Relaxed surfaces of Ag2HgSnTeS3 (P1)

Miller indices refer to the conventional cell with roughly a = 6.1 Å, b = 6.1 Å, c = 7.2 Å, alpha = 64.9°, beta = 64.9°, gamma = 90.0°. A slab's termination, or an adsorbate's site, needn't be the most stable one. Unless it was free, the lattice is the bulk crystal's, which may come from another functional.

A (100) slab (6 Ag, 3 Hg, 9 S, 3 Sn and 3 Te atoms), relaxed in r2SCAN with the first 10 atoms held:
24
Lattice="6.0952 0 0 2.9774 6.5773 0 0 0 29.8923" pbc="T T F"
Ag 6.006 2.502 11.993
Te 7.768 4.603 12.55
Hg 3.101 0.059 13.357
S 4.571 2.089 14.086
Sn 3.205 4.004 14.751
S 4.615 5.891 15.36
Ag 6.44 1.494 15.706
S 1.751 3.392 16.611
Ag 6.073 5.17 17.343
Te 4.857 0.694 17.9
Te 1.586 1.868 7.196
Hg 6.407 3.787 8.615
S 7.496 6.057 8.66
Sn 3.106 1.31 9.368
S 4.433 3.247 10.126
Ag 3.189 5.501 10.297
S 1.682 0.728 11.299
Hg 3.102 2.682 18.669
S 4.629 4.717 19.441
Sn 0.282 0.063 20.108
S 1.567 2.077 20.741
Ag 6.617 4.507 20.858
Ag 3.386 0.817 21.622
S 8.194 5.961 22.115

A (100) slab (12 Ag, 6 Hg, 18 S, 6 Sn and 6 Te atoms), relaxed in r2SCAN with the first 22 atoms held:
48
Lattice="6.0952 0 0 -0.1405 13.1545 0 0 0 30.4494" pbc="T T F"
S 1.751 3.392 11.818
S 4.729 9.97 11.818
Ag -0.023 5.17 12.55
Ag 2.955 11.747 12.55
Te 4.857 0.694 13.107
Te 1.739 7.271 13.107
Hg 3.168 2.727 13.914
Hg 0.05 9.304 13.914
S 4.637 4.756 14.643
S 1.519 11.334 14.643
Sn 0.293 0.094 15.308
Sn 3.271 6.672 15.308
S 1.704 1.981 15.917
S 4.681 8.559 15.917
Ag 0.411 4.161 16.263
Ag 3.388 10.739 16.263
S 1.817 6.06 17.168
S 4.795 12.637 17.168
Ag 3.161 1.26 17.9
Ag 0.044 7.837 17.9
Te 4.923 3.361 18.457
Te 1.806 9.938 18.457
Te 2.006 4.673 7.546
Te 4.9 11.4 7.639
Ag 3.068 9.664 8.321
Hg 0.1 5.651 9.039
S 4.664 2.193 9.13
S 1.214 8.518 9.246
Hg 3.36 13.12 9.21
Sn 3.163 3.916 9.935
Sn 0.102 10.546 9.971
S 4.457 5.911 10.646
S 1.431 12.52 10.632
Ag 0.226 1.597 10.937
Ag 3.151 8.241 10.92
Hg 0.067 11.842 19.51
Hg 3.138 5.08 19.602
S 1.615 0.823 19.833
S 4.627 7.287 19.866
Sn 3.306 9.181 20.653
Sn 0.242 2.683 20.775
Ag 3.465 0.949 21.329
Ag 0.517 6.926 21.281
S 4.517 11.203 21.349
S 1.566 4.624 21.43
Ag 0.234 9.857 22.127
S 5.208 1.852 22.637
S 2.077 8.437 22.571

A (101) slab (12 Ag, 6 Hg, 18 S, 6 Sn and 6 Te atoms), relaxed in r2SCAN with the first 22 atoms held:
48
Lattice="6.0952 0 0 -0.2728 13.2523 0 0 0 30.331" pbc="T T F"
S 1.497 0.293 11.923
S 4.408 6.919 11.923
Ag 5.866 4.893 12.51
Ag 2.682 11.519 12.51
S 4.43 2.959 13.412
S 1.246 9.585 13.412
Ag 0.204 1.3 13.887
Ag 3.115 7.926 13.887
Te 1.533 5.683 14.535
Te 4.444 12.309 14.535
Sn 3.064 3.552 15.351
Sn -0.12 10.178 15.351
S 1.611 1.69 15.954
S 4.522 8.316 15.954
Hg 5.938 6.231 16.653
Hg 2.754 12.857 16.653
S 4.474 4.174 17.233
S 1.29 10.8 17.233
Ag 5.932 2.148 17.821
Ag 2.748 8.774 17.821
S 4.496 0.214 18.722
S 1.312 6.84 18.722
S 4.253 5.437 8.064
S 0.944 11.987 8.096
Ag 3.024 0.234 8.358
Te 1.45 8.19 8.965
Te 4.925 1.868 9.122
Ag -0.024 4.724 9.38
Ag 2.643 10.638 9.388
Sn 3.106 6.222 9.95
Sn -0.202 12.812 10.044
S 1.753 4.397 10.925
S 4.564 10.939 10.852
Hg 3.064 2.173 11.153
Hg -0.036 8.743 11.175
Ag 3.209 5.239 19.121
Ag 0.08 11.94 19.198
Te 1.64 2.947 19.838
Te 4.608 9.554 19.887
Sn 3.084 0.719 20.64
Sn -0.078 7.272 20.668
S 1.649 11.957 21.245
S 4.402 5.608 21.331
Hg 5.551 3.394 21.397
Hg 2.752 8.902 21.618
Ag -0.234 13.169 22.006
S 4.404 1.439 22.572
S 1.021 7.793 22.75

A (011) slab (6 Ag, 3 Hg, 9 S, 3 Sn and 3 Te atoms), relaxed in r2SCAN with the first 10 atoms held:
24
Lattice="5.9784 0 0 -2.9003 6.676 0 0 0 29.5395" pbc="T T F"
Ag 0.088 5.822 11.592
S 1.56 1.105 12.574
Hg 3.154 3.115 13.085
Te 1.543 5.207 13.901
Sn 0.185 0.584 14.518
S 4.728 2.485 15.068
Ag -0.045 4.468 16.112
S -1.313 6.669 16.417
Ag 3.055 2.022 16.966
S 1.627 3.981 17.947
S -1.22 5.04 7.438
Te 1.515 2.609 8.146
Hg 2.861 0.286 8.506
Sn 3.246 4.484 9.161
S 1.948 6.425 9.969
Ag 0.254 1.889 10.474
S -1.384 3.778 11.106
Hg 3.061 6.076 18.256
Te 4.513 1.495 19.357
Sn 0.266 3.579 19.933
S -1.144 5.545 20.336
Ag 2.419 1.149 21.133
Ag 3.134 4.333 21.44
S 1.248 3.079 22.1

A (010) slab (6 Ag, 3 Hg, 9 S, 3 Sn and 3 Te atoms), relaxed in r2SCAN with the first 10 atoms held:
24
Lattice="5.9784 0 0 -2.9678 6.5816 0 0 0 30.035" pbc="T T F"
S -1.207 3.159 11.933
Ag 3.098 1.342 12.651
Te 1.586 5.683 13.482
Ag -0.002 3.451 14.155
S 1.67 1.672 14.817
Sn -2.673 6.364 15.514
S -1.271 4.473 16.128
Hg 3.264 2.415 16.753
S 4.838 0.432 17.384
Ag 0.198 5.197 18.102
Te -0.815 1.827 7.544
Ag 3.15 3.312 8.303
Ag 3.44 0.382 9.053
S 1.503 4.588 9.456
Sn 0.19 2.588 10.015
S 1.624 0.706 10.666
Hg 3.292 5.194 11.418
Te 1.626 2.945 18.895
Ag -0.113 0.915 19.784
S -1.405 5.584 20.083
Sn 3.297 3.645 21.005
Hg 0.558 6.008 21.534
S 4.611 1.777 21.744
S 2.007 4.502 22.8
